Relaxed crystal structures

InAlBi2 (Pna21), relaxed in r2SCAN+rVV10:
{"group": "Pna2_1", "cell": {"a": 7.956, "b": 9.191, "c": 7.585}, "sites": [["Al", "4a", 0.0802, 0.1254, 0], ["In", "4a", 0.0852, 0.6239, 0.0005], ["Bi", "4a", 0.0744, 0.1157, 0.363], ["Bi", "4a", 0.0932, 0.6348, 0.3843]]}

InAlBi2 (Pccm), relaxed in r2SCAN+rVV10:
{"group": "Pccm", "cell": {"a": 6.447, "b": 5.842, "c": 6.409}, "sites": [["Al", "2e", 0, 0, 0.25], ["In", "2f", 0.5, 0, 0.25], ["Bi", "4q", 0.2275, 0.3235, 0]]}

InAlBi2 (P4/nmm), relaxed in r2SCAN+rVV10:
{"group": "P4/nmm", "origin": 2, "cell": {"a": 4.58, "c": 11.259}, "sites": [["Bi", "2a", 0.75, 0.25, 0], ["Al", "2b", 0.75, 0.25, 0.5], ["In", "2c", 0.25, 0.25, 0.2159], ["Bi", "2c", 0.25, 0.25, 0.6563]]}

NaAlBi2 (P-421m), no spin, relaxed in r2SCAN+rVV10:
{"group": "P-42_1m", "cell": {"a": 5.98, "c": 7.926}, "sites": [["Al", "2a", 0, 0, 0], ["Bi", "4e", 0.1787, 0.6787, 0.2082], ["Na", "2c", 0, 0.5, 0.5699]]}

InAlBi2 (P3), relaxed in r2SCAN+rVV10:
{"group": "P3", "cell": {"a": 4.744, "c": 118.341}, "sites": [["Al", "3d", 0.3275, -0.0061, 0], ["Al", "3d", 0.6666, 0.0007, 0.0201], ["Al", "1a", 0, 0, 0.04], ["Al", "1b", "1/3", "2/3", 0.0401], ["Al", "1c", "2/3", "1/3", 0.0401], ["Al", "3d", 0.3342, 0, 0.0601], ["Al", "3d", 0.6687, 0.0005, 0.0799], ["Al", "1a", 0, 0, 0.1018], ["Al", "1b", "1/3", "2/3", 0.0995], ["Al", "1c", "2/3", "1/3", 0.0996], ["Bi", "1a", 0, 0, 0.1256], ["In", "1b", "1/3", "2/3", 0.1342], ["Bi", "1b", "1/3", "2/3", 0.1588], ["In", "1c", "2/3", "1/3", 0.167], ["Bi", "1c", "2/3", "1/3", 0.1916], ["In", "1a", 0, 0, 0.1998], ["Bi", "1a", 0, 0, 0.2244], ["In", "1b", "1/3", "2/3", 0.2326], ["Bi", "1b", "1/3", "2/3", 0.2571], ["In", "1c", "2/3", "1/3", 0.2653], ["Bi", "1c", "2/3", "1/3", 0.2899], ["In", "1a", 0, 0, 0.2981], ["Bi", "1a", 0, 0, 0.3227], ["In", "1b", "1/3", "2/3", 0.3309], ["Bi", "1b", "1/3", "2/3", 0.3554], ["In", "1c", "2/3", "1/3", 0.3636], ["Bi", "1c", "2/3", "1/3", 0.3882], ["In", "1a", 0, 0, 0.3964], ["Bi", "1a", 0, 0, 0.4209], ["In", "1b", "1/3", "2/3", 0.4291], ["Bi", "1b", "1/3", "2/3", 0.4537], ["In", "1c", "2/3", "1/3", 0.4619], ["Bi", "1c", "2/3", "1/3", 0.4865], ["In", "1a", 0, 0, 0.4947], ["Bi", "1a", 0, 0, 0.5192], ["In", "1b", "1/3", "2/3", 0.5274], ["Bi", "1b", "1/3", "2/3", 0.552], ["In", "1c", "2/3", "1/3", 0.5602], ["Bi", "1c", "2/3", "1/3", 0.5848], ["In", "1a", 0, 0, 0.5929], ["Bi", "1a", 0, 0, 0.6175], ["In", "1b", "1/3", "2/3", 0.6257], ["Bi", "1b", "1/3", "2/3", 0.6503], ["In", "1c", "2/3", "1/3", 0.6584], ["Bi", "1c", "2/3", "1/3", 0.6831], ["In", "1a", 0, 0, 0.6911], ["Bi", "1a", 0, 0, 0.716], ["Bi", "1b", "1/3", "2/3", 0.728], ["Bi", "1c", "2/3", "1/3", 0.7461], ["Bi", "1a", 0, 0, 0.7588], ["Bi", "1b", "1/3", "2/3", 0.7772], ["Bi", "1c", "2/3", "1/3", 0.79], ["Bi", "1a", 0, 0, 0.8086], ["Bi", "1b", "1/3", "2/3", 0.8214], ["Bi", "1c", "2/3", "1/3", 0.84], ["Bi", "1a", 0, 0, 0.8529], ["Bi", "1b", "1/3", "2/3", 0.8714], ["Bi", "1c", "2/3", "1/3", 0.8843], ["Bi", "1a", 0, 0, 0.9027], ["Bi", "1b", "1/3", "2/3", 0.9156], ["Bi", "1c", "2/3", "1/3", 0.9337], ["Bi", "1a", 0, 0, 0.9467], ["Bi", "1b", "1/3", "2/3", 0.9642], ["Bi", "1c", "2/3", "1/3", 0.9775]]}

InAlBi2 (R-3m), relaxed in r2SCAN+rVV10:
{"group": "R-3m", "cell": {"a": 4.643, "c": 45.48}, "sites": [["Al", "6c", 0, 0, 0.0284], ["Bi", "6c", 0, 0, 0.286], ["In", "6c", 0, 0, 0.2225], ["Bi", "6c", 0, 0, 0.4671]]}
